Relaxed structures: R-3m CuCrO2(1-102) on Pm-3m SrZrO3(100)

2 cells of CuCrO2(1-102) on 2 of SrZrO3(100), with [1-10-1] along [011]; the film is strained by −1.4% and −1.8% in the plane and +1.8% along its normal. The learned potential PET-MAD placed the film on the substrate, for up to three pairs of terminations. DFT then relaxed up to 6 Å on each side of the interface, with the rest of the substrate held and the rest of the film rigid, and the same atoms of each slab alone.

The interface (16 Cr, 16 Cu, 62 O, 10 Sr and 10 Zr atoms), relaxed in r2SCAN+rVV10:
114
Lattice="4.1398 4.1398 0 -4.1398 4.1398 0 0 0 53.76" pbc="T T F"
O 2.052 2.053 7.418
O 2.052 6.193 7.418
Sr -4.128 4.151 7.729
Sr 0.012 4.151 7.729
Zr 2.069 2.069 9.443
Zr 2.069 6.209 9.443
O -0.002 2.063 9.5
O -2.073 4.137 9.499
O 2.067 4.137 9.499
O -0.002 6.203 9.5
O 2.069 2.069 11.575
Sr 0 4.137 11.636
O 2.069 6.209 11.575
Sr 0 8.277 11.636
Zr -2.07 2.07 13.631
O 0 2.07 13.631
Zr 2.07 2.07 13.631
O -2.07 4.14 13.631
O 2.07 4.14 13.631
O 0 6.21 13.631
Sr 0 0 15.7
O -2.07 2.07 15.7
O 2.07 2.07 15.7
Sr 0 4.14 15.7
Zr -2.07 2.07 17.77
O 0 2.07 17.77
Zr 2.07 2.07 17.77
O -2.07 4.14 17.77
O 2.07 4.14 17.77
O 0 6.21 17.77
Sr 0 0 19.84
O -2.07 2.07 19.84
O 2.07 2.07 19.84
Sr 0 4.14 19.84
O 0.004 1.619 21.741
O -1.626 4.143 21.758
Zr 2.029 2.039 21.898
Zr -2.055 2.1 21.899
O 1.71 4.129 22.037
O 0.001 6.568 22.034
O -1.676 2.327 23.929
Sr -0.068 4.197 23.96
Sr 4.023 4.203 23.956
O -2.365 5.87 23.991
O 2 4.141 25.494
O -0.021 6.253 25.454
Zr 2.049 2.099 25.944
Zr 1.967 6.176 25.892
O 0.012 2.073 26.361
O -2.02 4.163 26.363
O 1.914 6.035 27.971
O -0.13 8.118 27.964
Cr -0.313 1.698 28.345
Cr -2.41 3.812 28.352
Cu 0.724 4.84 28.622
Cu -1.289 6.962 28.655
O -0.521 3.592 28.945
O -2.563 5.699 28.903
O -0.678 1.364 30.294
O -2.751 3.44 30.294
Cr -0.883 3.233 30.847
Cr -2.949 5.308 30.845
Cu 2.232 4.284 30.876
Cu 0.167 6.349 30.875
O 1.002 3.048 31.416
O -1.069 5.12 31.416
O -1.264 2.85 32.767
O -3.334 4.92 32.755
Cr 0.618 2.659 33.319
Cr -1.452 4.729 33.319
Cu 1.652 5.765 33.318
Cu -0.418 7.835 33.318
O 2.474 2.486 33.859
O 0.405 4.556 33.859
O 0.279 2.282 35.252
O -1.791 4.352 35.252
Cu -0.969 1.074 35.794
Cu -3.039 3.144 35.794
Cr 0.067 4.177 35.794
Cr -2.003 6.247 35.794
O 1.923 4.005 36.335
O -0.147 6.075 36.335
O -0.272 3.801 37.728
O -2.342 5.871 37.728
Cu -1.52 2.593 38.269
Cr 1.585 3.626 38.269
Cu -3.59 4.663 38.269
Cr -0.485 5.696 38.269
O 3.442 3.454 38.81
O 1.372 5.524 38.81
O 1.246 3.25 40.203
O -0.824 5.319 40.203
Cu -0.001 2.042 40.744
Cu -2.071 4.111 40.744
Cr 1.034 5.145 40.745
Cr -1.036 7.215 40.745
O 2.891 4.972 41.285
O 0.821 7.042 41.285
O 0.669 4.799 42.666
O -1.401 6.869 42.666
Cu -0.565 3.563 43.191
Cr 2.522 4.585 43.241
Cu -2.635 5.633 43.191
Cr 0.452 6.655 43.241
O -1.803 2.33 43.73
O -3.873 4.4 43.73
O 2.209 4.27 45.222
O 0.139 6.34 45.222
Cr -2.027 2.11 45.648
Cr -4.097 4.18 45.648
Cu 0.938 3.001 45.669
Cu -1.132 5.07 45.669
O -0.295 1.773 46.289
O -2.365 3.843 46.289

The strained slab of R-3m CuCrO2(1-102) alone (16 Cr, 16 Cu and 32 O atoms), relaxed in r2SCAN+rVV10:
64
Lattice="4.1398 4.1398 0 -4.1398 4.1398 0 0 0 32" pbc="T T F"
O 1.925 6.043 6.828
O -0.145 8.113 6.828
Cr -0.429 1.62 7.406
Cr -2.499 3.69 7.406
Cu 0.712 4.832 7.425
Cu -1.357 6.902 7.425
O -0.543 3.579 7.868
O -2.613 5.649 7.868
O -0.696 1.357 9.288
O -2.765 3.427 9.287
Cr -0.875 3.248 9.804
Cu 2.209 4.262 9.807
Cr -2.945 5.318 9.804
Cu 0.14 6.332 9.806
O 0.99 3.043 10.382
O -1.08 5.113 10.382
O -1.263 2.861 11.726
O -3.333 4.931 11.726
Cr 0.617 2.668 12.294
Cr -1.453 4.738 12.294
Cu 1.651 5.775 12.294
Cu -0.419 7.844 12.294
O 2.473 2.496 12.835
O 0.404 4.566 12.835
O 0.278 2.292 14.228
O -1.792 4.362 14.228
Cu -0.97 1.084 14.769
Cu -3.04 3.153 14.769
Cr 0.065 4.187 14.769
Cr -2.005 6.257 14.769
O 1.922 4.014 15.31
O -0.148 6.084 15.31
O -0.274 3.81 16.703
O -2.343 5.88 16.703
Cu -1.521 2.602 17.244
Cr 1.584 3.636 17.245
Cu -3.591 4.672 17.244
Cr -0.486 5.706 17.245
O 3.441 3.463 17.785
O 1.371 5.533 17.785
O 1.245 3.259 19.179
O -0.825 5.329 19.179
Cu -0.003 2.051 19.72
Cu -2.072 4.121 19.72
Cr 1.033 5.155 19.72
Cr -1.037 7.224 19.72
O 2.89 4.982 20.261
O 0.82 7.052 20.261
O 2.737 2.738 21.642
O 0.668 4.808 21.642
Cu -0.566 3.572 22.166
Cr 2.521 4.595 22.217
Cu -2.636 5.642 22.166
Cr 0.451 6.665 22.217
O 0.266 0.27 22.706
O -1.804 2.34 22.706
O 2.208 4.279 24.197
O 0.138 6.349 24.197
Cr 0.042 0.05 24.623
Cr -2.028 2.12 24.623
Cu 0.936 3.01 24.644
Cu -1.133 5.08 24.644
O -0.296 1.783 25.264
O -2.366 3.853 25.264

The interface (16 Cr, 16 Cu, 62 O, 10 Sr and 10 Zr atoms), relaxed in r2SCAN+rVV10:
114
Lattice="4.1398 4.1398 0 -4.1398 4.1398 0 0 0 51.84" pbc="T T F"
Zr -2.072 6.205 6.549
Zr 2.068 6.205 6.549
O 0.002 2.064 6.563
O -2.064 4.136 6.562
O 2.075 4.136 6.562
O 0.002 6.204 6.563
Sr -0.008 4.134 8.383
Sr 4.132 4.134 8.383
O -2.065 2.068 8.503
O -2.065 6.208 8.503
Zr -2.069 2.069 10.595
O 0.004 2.07 10.589
O -2.056 4.139 10.591
O 2.084 4.139 10.591
Zr -2.069 6.209 10.595
O 0.004 6.21 10.589
Sr 0 0 12.64
O -2.07 2.07 12.64
O 2.07 2.07 12.64
Sr 0 4.14 12.64
Zr -2.07 2.07 14.71
O 0 2.07 14.71
Zr 2.07 2.07 14.71
O -2.07 4.14 14.71
O 2.07 4.14 14.71
O 0 6.21 14.71
Sr 0 0 16.78
O -2.07 2.07 16.78
O 2.07 2.07 16.78
Sr 0 4.14 16.78
Zr -2.07 2.07 18.85
O 0 2.07 18.85
Zr 2.07 2.07 18.85
O -2.07 4.14 18.85
O 2.07 4.14 18.85
O 0 6.21 18.85
Sr -0.034 8.187 20.831
O 2.187 2.256 20.91
Sr 0.099 4.174 20.862
O 1.873 6.088 20.937
O -0.009 1.646 22.706
O -1.616 4.122 22.728
Zr -2.044 2.137 22.988
Zr 2.026 2.068 23.011
O 0.024 6.534 23.146
O 1.766 4.15 23.186
Sr -0.118 0.156 24.706
Sr -0.117 4.34 24.876
O -2.306 5.74 24.93
O -1.701 2.274 25.137
O 2.271 4.106 26.721
O 0.134 6.211 26.754
Cr 2.059 6.02 27.089
Cu 1.138 2.81 27.37
Cu -1.13 5.113 27.554
Cr -0.157 7.927 27.553
O -0.201 1.629 27.815
O -2.326 3.747 27.848
O 1.694 5.647 29.13
O -0.409 7.695 29.387
Cu 0.464 4.423 29.716
Cr -0.594 1.329 29.752
Cr -2.635 3.355 29.765
Cu -1.646 6.46 29.837
O -0.761 3.197 30.317
O -2.865 5.233 30.338
O 3.169 5.074 31.674
O 1.116 7.126 31.684
Cr -1.153 2.801 32.237
Cu 1.952 3.838 32.236
Cr -3.223 4.871 32.237
Cu -0.118 5.908 32.236
O 0.704 2.629 32.777
O -1.366 4.699 32.777
O -1.492 2.425 34.17
O -3.561 4.495 34.17
Cr 0.366 2.25 34.712
Cr -1.704 4.32 34.712
Cu 1.4 5.356 34.712
Cu -0.669 7.426 34.712
O 0.153 4.147 35.253
O -1.917 6.217 35.253
O 0.027 1.873 36.646
O -2.043 3.943 36.646
Cr -0.185 3.769 37.187
Cu 2.919 4.805 37.187
Cr -2.255 5.839 37.187
Cu 0.849 6.875 37.187
O 1.672 3.596 37.728
O -0.398 5.666 37.728
O -0.524 3.392 39.121
O -2.594 5.462 39.121
Cu -1.772 2.184 39.662
Cr 1.334 3.218 39.663
Cu -3.842 4.254 39.662
Cr -0.736 5.288 39.663
O 1.121 5.115 40.203
O -0.949 7.185 40.203
O 0.968 2.871 41.584
O -1.102 4.941 41.584
Cu -0.265 1.635 42.109
Cu -2.335 3.705 42.109
Cr 0.752 4.728 42.159
Cr -1.318 6.798 42.159
O 2.636 4.543 42.648
O 0.566 6.613 42.648
O 0.438 4.412 44.14
O -1.632 6.482 44.14
Cu -0.833 3.143 44.587
Cr 2.412 4.322 44.566
Cu -2.903 5.213 44.587
Cr 0.342 6.392 44.566
O 2.074 6.055 45.207
O 0.004 8.125 45.207
